Relaxed structures: Fm-3m LuS(100) on P4/mmm TiAl(001)

5 cells of LuS(100) on 9 of TiAl(001), with [031] along [100]; the film is strained by −0.3% and −0.3% in the plane and +0.3% along its normal. The learned potential PET-MAD placed the film on the substrate, for up to three pairs of terminations. DFT then relaxed up to 6 Å on each side of the interface, with the rest of the substrate held and the rest of the film rigid, and the same atoms of each slab alone.

The interface (27 Al, 25 Lu, 25 S and 27 Ti atoms), relaxed in r2SCAN+rVV10:
104
Lattice="8.4186 0 0 0 8.4186 0 0 0 38.4" pbc="T T F"
Al 1.4 1.404 7.503
Al 4.207 1.404 7.503
Al 7.013 1.404 7.503
Al 1.4 4.21 7.503
Al 4.207 4.21 7.503
Al 7.013 4.21 7.503
Al 1.4 7.016 7.503
Al 4.207 7.016 7.503
Al 7.013 7.016 7.503
Ti 2.805 0 9.415
Ti 5.611 0 9.415
Ti 8.417 0 9.415
Ti 2.805 2.806 9.415
Ti 5.611 2.806 9.415
Ti 8.417 2.806 9.415
Ti 2.805 5.612 9.415
Ti 5.611 5.612 9.415
Ti 8.417 5.612 9.415
Al 1.402 1.403 11.454
Al 4.208 1.403 11.454
Al 7.014 1.403 11.454
Al 1.402 4.209 11.454
Al 4.208 4.209 11.454
Al 7.014 4.209 11.454
Al 1.402 7.015 11.454
Al 4.208 7.015 11.454
Al 7.014 7.015 11.454
Ti 2.788 0.004 13.438
Ti 5.615 2.823 13.444
Ti 5.609 5.597 13.447
Ti 0.016 8.414 13.445
Ti 5.61 0 13.502
Ti 2.808 2.806 13.466
Ti 8.413 2.801 13.457
Ti 2.808 5.622 13.457
Ti 8.415 5.614 13.459
Al 4.151 1.449 15.44
Al 7.061 1.454 15.441
Al 1.399 4.218 15.443
Al 4.158 6.967 15.444
Al 7.074 6.967 15.444
Al 1.383 1.379 15.496
Al 4.231 4.201 15.494
Al 6.997 4.223 15.497
Al 1.423 7.039 15.503
Ti 5.609 0 17.052
Ti 2.736 2.804 17.38
Ti 8.383 2.855 17.417
Ti 0.067 5.631 17.419
Ti 2.847 5.564 17.43
Ti 5.603 5.675 17.549
Ti 2.877 0.05 17.591
Ti 5.623 2.733 17.553
Ti 8.351 8.39 17.563
S 1.398 4.191 19.162
S 3.064 0.751 20.042
S 6.397 2.516 20.007
S 4.8 5.851 19.998
S 8.141 7.604 20.008
Lu 5.605 8.392 20.006
Lu 0.621 1.704 20.171
Lu 3.874 3.394 20.162
Lu 7.327 4.962 20.17
Lu 2.159 6.667 20.184
Lu 3.056 0.831 22.671
Lu 6.46 2.519 22.655
Lu 1.39 4.183 22.685
Lu 4.74 5.848 22.654
Lu 8.145 7.533 22.657
S 5.602 8.392 22.712
S 0.535 1.645 22.794
S 3.928 3.327 22.79
S 7.269 5.04 22.794
S 2.247 6.72 22.8
S 3.075 0.816 25.417
Lu 0.549 1.658 25.417
S 6.442 2.5 25.417
Lu 3.917 3.341 25.417
S 1.391 4.183 25.417
Lu 7.284 5.025 25.417
S 4.758 5.867 25.417
Lu 2.233 6.709 25.417
S 8.126 7.551 25.417
Lu 5.6 8.393 25.417
Lu 3.075 0.814 28.119
S 0.548 1.658 28.052
Lu 6.443 2.498 28.119
S 3.916 3.341 28.052
Lu 1.391 4.181 28.119
S 7.283 5.025 28.052
Lu 4.759 5.865 28.119
S 2.232 6.709 28.052
Lu 8.126 7.549 28.119
S 5.599 8.392 28.052
Lu 0.553 1.653 30.615
Lu 3.92 3.337 30.615
Lu 7.288 5.021 30.615
Lu 2.236 6.704 30.615
Lu 5.604 8.388 30.615
S 3.078 0.813 30.942
S 6.446 2.497 30.942
S 1.395 4.18 30.942
S 4.762 5.864 30.942
S 8.13 7.548 30.942

The strained slab of Fm-3m LuS(100) alone (25 Lu and 25 S atoms), relaxed in r2SCAN+rVV10:
50
Lattice="8.4186 0 0 0 8.4186 0 0 0 25.6" pbc="T T F"
S 3.079 0.825 7.263
S 6.446 2.509 7.263
S 1.395 4.192 7.263
S 4.762 5.876 7.263
S 8.13 7.56 7.263
Lu 0.553 1.667 7.65
Lu 3.921 3.351 7.65
Lu 7.288 5.034 7.65
Lu 2.237 6.718 7.65
Lu 5.604 8.402 7.65
Lu 3.078 0.826 10.043
Lu 6.446 2.51 10.043
Lu 1.394 4.193 10.043
Lu 4.762 5.877 10.043
Lu 8.129 7.561 10.043
S 0.552 1.668 10.191
S 3.92 3.351 10.191
S 7.287 5.035 10.191
S 2.236 6.719 10.191
S 5.604 8.402 10.191
S 3.078 0.827 12.802
Lu 0.552 1.668 12.802
S 6.445 2.51 12.802
Lu 3.92 3.352 12.802
S 1.394 4.194 12.802
Lu 7.287 5.036 12.802
S 4.761 5.878 12.802
Lu 2.236 6.72 12.802
S 8.129 7.561 12.802
Lu 5.603 8.403 12.802
S 0.551 1.668 15.438
S 3.919 3.352 15.438
S 7.286 5.036 15.438
S 2.235 6.719 15.438
S 5.603 8.403 15.438
Lu 3.078 0.825 15.505
Lu 6.446 2.508 15.505
Lu 1.394 4.192 15.505
Lu 4.762 5.876 15.505
Lu 8.129 7.56 15.505
Lu 0.556 1.664 18
Lu 3.923 3.348 18
Lu 7.291 5.031 18
Lu 2.239 6.715 18
Lu 5.607 8.399 18
S 3.082 0.824 18.327
S 6.449 2.507 18.327
S 1.398 4.191 18.327
S 4.765 5.875 18.327
S 8.133 7.558 18.327

The interface (27 Al, 25 Lu, 25 S and 27 Ti atoms), relaxed in r2SCAN+rVV10:
104
Lattice="8.4186 0 0 0 8.4186 0 0 0 38.4" pbc="T T F"
Ti 2.801 2.805 7.213
Ti 5.608 2.805 7.213
Ti 8.414 2.805 7.213
Ti 2.801 5.611 7.213
Ti 5.608 5.611 7.213
Ti 8.414 5.611 7.213
Ti 2.801 8.417 7.213
Ti 5.608 8.417 7.213
Ti 8.414 8.417 7.213
Al 1.402 1.406 9.132
Al 4.208 1.406 9.132
Al 7.014 1.406 9.132
Al 1.402 4.212 9.132
Al 4.208 4.212 9.132
Al 7.014 4.212 9.132
Al 1.402 7.018 9.132
Al 4.208 7.018 9.132
Al 7.014 7.018 9.132
Ti 2.805 0 11.15
Ti 5.611 0 11.15
Ti 8.417 0 11.15
Ti 2.805 2.806 11.15
Ti 5.611 2.806 11.15
Ti 8.417 2.806 11.15
Ti 2.805 5.612 11.15
Ti 5.611 5.612 11.15
Ti 8.417 5.612 11.15
Al 1.407 1.405 13.13
Al 4.209 1.398 13.13
Al 7.017 1.408 13.128
Al 1.396 4.212 13.129
Al 4.213 4.207 13.128
Al 7.015 4.209 13.134
Al 1.401 7.021 13.13
Al 4.202 7.015 13.13
Al 7.013 7.011 13.128
Ti 0 0.018 15.122
Ti 2.806 0.001 15.145
Ti 2.823 2.807 15.12
Ti 5.612 2.791 15.145
Ti 2.787 5.613 15.121
Ti 5.597 5.612 15.144
Ti 8.416 5.627 15.149
Ti 5.613 8.4 15.12
Ti 0.014 2.808 15.15
Al 4.301 1.337 17.25
Al 7.047 1.385 17.162
Al 1.417 4.243 17.165
Al 4.191 4.178 17.159
Al 7.008 4.209 17.158
Al 4.144 6.928 17.25
Al 6.983 7.03 17.163
Al 1.472 1.494 17.254
Al 1.316 7.083 17.254
Lu 2.822 0.002 19.632
Lu 6.115 1.679 20.001
Lu 1.152 3.294 20.002
Lu 4.507 5.135 19.985
Lu 7.956 6.743 19.991
S 0.283 0.816 20.435
S 3.64 2.546 20.435
S 7.037 4.212 20.358
S 2.016 5.879 20.436
S 5.368 7.61 20.436
S 2.827 0.004 22.985
Lu 0.297 0.848 23.03
S 6.197 1.694 22.955
Lu 3.67 2.534 23.03
S 1.137 3.374 22.955
Lu 7.036 4.214 23.024
S 4.517 5.053 22.954
Lu 1.983 5.893 23.03
S 7.876 6.733 22.954
Lu 5.357 7.58 23.03
Lu 2.828 0.004 25.71
S 0.302 0.846 25.71
Lu 6.195 1.688 25.71
S 3.669 2.53 25.71
Lu 1.144 3.371 25.71
S 7.037 4.213 25.71
Lu 4.511 5.055 25.71
S 1.986 5.897 25.71
Lu 7.879 6.739 25.71
S 5.353 7.581 25.71
S 2.827 0.004 28.346
S 6.194 1.688 28.346
S 1.143 3.371 28.346
S 4.51 5.055 28.346
S 7.878 6.739 28.346
Lu 0.302 0.844 28.413
Lu 3.67 2.528 28.413
Lu 7.037 4.212 28.413
Lu 1.986 5.895 28.413
Lu 5.353 7.579 28.413
Lu 2.831 0 30.909
Lu 6.198 1.683 30.909
Lu 1.147 3.367 30.909
Lu 4.515 5.051 30.909
Lu 7.882 6.734 30.909
S 0.306 0.843 31.235
S 3.673 2.527 31.235
S 7.041 4.21 31.235
S 1.989 5.894 31.235
S 5.357 7.578 31.235
